Relaxed structures from a DFT study of these cases:
- Al in place of one Rh atom in the top plane of the Rh(110) surface
- Al in place of one Rh atom 1.2 Å below the Rh(110) surface
- Al in place of one Rh atom 4.0 Å below the Rh(110) surface
- Al in place of one Rh atom 5.2 Å below the Rh(110) surface

They can include metastable forms, forms that only their symmetry keeps from distorting, and reference structures, such as a clean host or a free molecule. Many lattices were held, and may come from another functional. Learned potentials proposed many of the starting structures, and made any amorphous part.

A slab (1 Al and 47 Rh atoms), relaxed in rev-vdW-DF2 with the first 12 atoms held:
48
Lattice="8.0755 0 0 -2.6918 7.6136 0 0 0 22.9" pbc="T T F"
Rh 5.832 0.634 5.5
Rh 1.346 1.903 5.5
Rh 4.935 3.172 5.5
Rh 0.449 4.441 5.5
Rh 4.038 5.71 5.5
Rh -0.449 6.979 5.5
Rh 0 0 6.846
Rh 3.589 1.269 6.846
Rh -0.897 2.538 6.846
Rh 2.692 3.807 6.846
Rh -1.794 5.076 6.846
Rh 1.794 6.345 6.846
Rh 5.83 0.633 8.138
Rh 1.348 1.905 8.138
Rh 4.934 3.169 8.133
Rh 0.454 4.441 8.136
Rh 4.032 5.711 8.136
Rh -0.448 6.982 8.133
Rh 3.589 1.269 9.531
Rh 7.175 2.541 9.541
Rh 2.694 3.809 9.539
Rh -1.795 5.076 9.503
Rh 1.792 6.343 9.539
Rh -2.688 7.611 9.541
Rh 5.835 0.635 10.816
Rh 1.344 1.903 10.816
Rh 4.929 3.171 10.823
Rh 0.445 4.441 10.815
Rh 4.041 5.711 10.815
Rh -0.443 6.981 10.823
Rh -1.794 5.076 12.142
Rh 3.589 1.269 12.167
Rh -0.897 2.541 12.196
Rh 2.702 3.807 12.176
Rh 1.785 6.344 12.176
Rh 5.384 7.61 12.196
Rh 5.832 0.639 13.571
Rh 1.346 1.899 13.571
Rh 4.938 3.186 13.573
Rh 0.435 4.454 13.562
Rh 4.052 5.698 13.562
Rh -0.451 6.966 13.573
Al -1.795 5.076 14.736
Rh 3.589 1.269 14.777
Rh -0.9 2.556 14.791
Rh 2.682 3.8 14.768
Rh 1.805 6.352 14.768
Rh 5.387 7.596 14.791

A slab (1 Al and 47 Rh atoms), relaxed in rev-vdW-DF2 with the first 12 atoms held:
48
Lattice="8.0755 0 0 -2.6918 7.6136 0 0 0 22.9" pbc="T T F"
Rh 5.832 0.634 5.5
Rh 1.346 1.903 5.5
Rh 4.935 3.172 5.5
Rh 0.449 4.441 5.5
Rh 4.038 5.71 5.5
Rh -0.449 6.979 5.5
Rh 0 0 6.846
Rh 3.589 1.269 6.846
Rh -0.897 2.538 6.846
Rh 2.692 3.807 6.846
Rh -1.794 5.076 6.846
Rh 1.794 6.345 6.846
Rh 5.83 0.636 8.14
Rh 1.349 1.905 8.139
Rh 4.935 3.172 8.122
Rh 0.446 4.44 8.139
Rh 4.04 5.709 8.14
Rh -0.449 6.979 8.136
Rh 8.074 0.001 9.533
Rh 3.587 1.272 9.542
Rh 7.17 2.535 9.537
Rh 2.7 3.809 9.536
Rh -1.793 5.073 9.542
Rh 1.796 6.344 9.533
Rh 5.83 0.633 10.821
Rh 1.349 1.904 10.806
Rh 4.935 3.172 10.849
Rh 0.446 4.441 10.806
Rh 4.04 5.712 10.821
Rh -0.449 6.979 10.81
Rh 0.011 0.001 12.178
Rh 3.584 1.271 12.187
Rh -0.893 2.54 12.183
Rh 2.688 3.805 12.183
Rh -1.789 5.074 12.187
Rh 1.784 6.343 12.178
Rh 5.838 0.629 13.56
Rh 1.349 1.904 13.559
Al 4.935 3.172 13.581
Rh 0.446 4.44 13.559
Rh 4.032 5.715 13.56
Rh -0.449 6.979 13.573
Rh 3.605 1.311 14.775
Rh 7.142 2.561 14.772
Rh 2.728 3.784 14.772
Rh 6.265 5.034 14.775
Rh 1.807 6.353 14.761
Rh 5.371 7.605 14.761

A slab (1 Al and 47 Rh atoms), relaxed in rev-vdW-DF2 with the first 12 atoms held:
48
Lattice="8.0755 0 0 -2.6918 7.6136 0 0 0 22.9" pbc="T T F"
Rh 5.832 0.634 5.5
Rh 1.346 1.903 5.5
Rh 4.935 3.172 5.5
Rh 0.449 4.441 5.5
Rh 4.038 5.71 5.5
Rh -0.449 6.979 5.5
Rh 0 0 6.846
Rh 3.589 1.269 6.846
Rh -0.897 2.538 6.846
Rh 2.692 3.807 6.846
Rh -1.794 5.076 6.846
Rh 1.794 6.345 6.846
Rh 5.834 0.635 8.145
Rh 1.358 1.905 8.134
Rh 4.935 3.172 8.135
Rh 0.437 4.44 8.134
Rh 4.036 5.71 8.145
Rh -0.449 6.979 8.133
Rh 0 -0.001 9.538
Rh 3.601 1.286 9.537
Rh 7.165 2.545 9.538
Rh 2.705 3.8 9.538
Rh 6.269 5.059 9.537
Rh 1.794 6.345 9.538
Rh 5.828 0.65 10.816
Rh 1.348 1.901 10.81
Rh 0.447 4.444 10.809
Rh 4.042 5.694 10.816
Rh -0.449 6.979 10.813
Al 4.935 3.172 10.856
Rh 0.005 0.003 12.173
Rh 3.588 1.271 12.178
Rh -0.892 2.541 12.179
Rh 2.687 3.803 12.179
Rh -1.794 5.073 12.178
Rh 1.79 6.342 12.173
Rh 4.935 3.172 13.526
Rh 5.831 0.634 13.551
Rh 1.358 1.902 13.581
Rh 0.437 4.442 13.581
Rh 4.039 5.71 13.551
Rh -0.449 6.979 13.592
Rh 3.585 1.266 14.766
Rh 7.174 2.531 14.767
Rh 2.696 3.813 14.767
Rh -1.79 5.078 14.766
Rh 1.809 6.347 14.762
Rh 5.369 7.612 14.762

A slab (1 Al and 47 Rh atoms), relaxed in rev-vdW-DF2 with the first 12 atoms held:
48
Lattice="8.0755 0 0 -2.6918 7.6136 0 0 0 22.9" pbc="T T F"
Rh 5.832 0.634 5.5
Rh 1.346 1.903 5.5
Rh 4.935 3.172 5.5
Rh 0.449 4.441 5.5
Rh 4.038 5.71 5.5
Rh -0.449 6.979 5.5
Rh 0 0 6.846
Rh 3.589 1.269 6.846
Rh -0.897 2.538 6.846
Rh 2.692 3.807 6.846
Rh -1.794 5.076 6.846
Rh 1.794 6.345 6.846
Rh 5.833 0.635 8.141
Rh 1.348 1.906 8.137
Rh 4.937 3.175 8.138
Rh 0.447 4.439 8.138
Rh 4.035 5.707 8.137
Rh -0.449 6.978 8.141
Rh 0 0 9.538
Rh 3.584 1.286 9.531
Rh -0.896 2.535 9.541
Al 2.692 3.807 9.488
Rh -1.795 5.079 9.541
Rh 1.8 6.327 9.531
Rh 5.831 0.634 10.808
Rh 1.358 1.922 10.803
Rh 4.918 3.179 10.81
Rh 0.466 4.435 10.809
Rh 4.025 5.692 10.803
Rh -0.447 6.98 10.808
Rh 0 0 12.185
Rh 3.591 1.271 12.168
Rh -0.885 2.541 12.18
Rh 2.692 3.807 12.189
Rh 6.269 5.072 12.18
Rh 1.792 6.343 12.168
Rh 1.338 1.902 13.536
Rh 4.046 5.712 13.536
Rh 5.833 0.636 13.562
Rh 4.935 3.173 13.571
Rh 0.449 4.441 13.571
Rh -0.45 6.978 13.562
Rh 0 0 14.773
Rh 3.584 1.269 14.759
Rh 7.177 2.539 14.765
Rh 2.692 3.807 14.782
Rh -1.794 5.075 14.765
Rh 1.8 6.344 14.76
